Relaxed crystal structures

Ba2Zr7O16 (R-3), relaxed in HSE06:
{"group": "R-3", "cell": {"a": 6.458, "c": 27.107}, "sites": [["Ba", "6c", 0, 0, 0.3337], ["Zr", "3a", 0, 0, 0], ["Zr", "18f", 0.0019, 0.3687, 0.8837], ["O", "6c", 0, 0, 0.2342], ["O", "6c", 0, 0, 0.4315], ["O", "18f", 0.0053, 0.2692, 0.9551], ["O", "18f", 0.0133, 0.29, 0.1375]]}

Ba4Ti3O10 (Fmm2), relaxed in HSE06:
{"group": "Fmm2", "cell": {"a": 5.693, "b": 29.033, "c": 5.721}, "sites": [["Ba", "8c", 0, 0.0676, -0.0011], ["Ba", "8c", 0, 0.2013, 0], ["Ti", "4a", 0, 0, 0.4836], ["Ti", "8c", 0, 0.1373, 0.4858], ["O", "8c", 0, 0.0679, 0.5169], ["O", "8c", 0, 0.2032, 0.5158], ["O", "8d", 0.2427, 0, 0.2706], ["O", "16e", 0.2436, 0.1369, 0.2681]]}
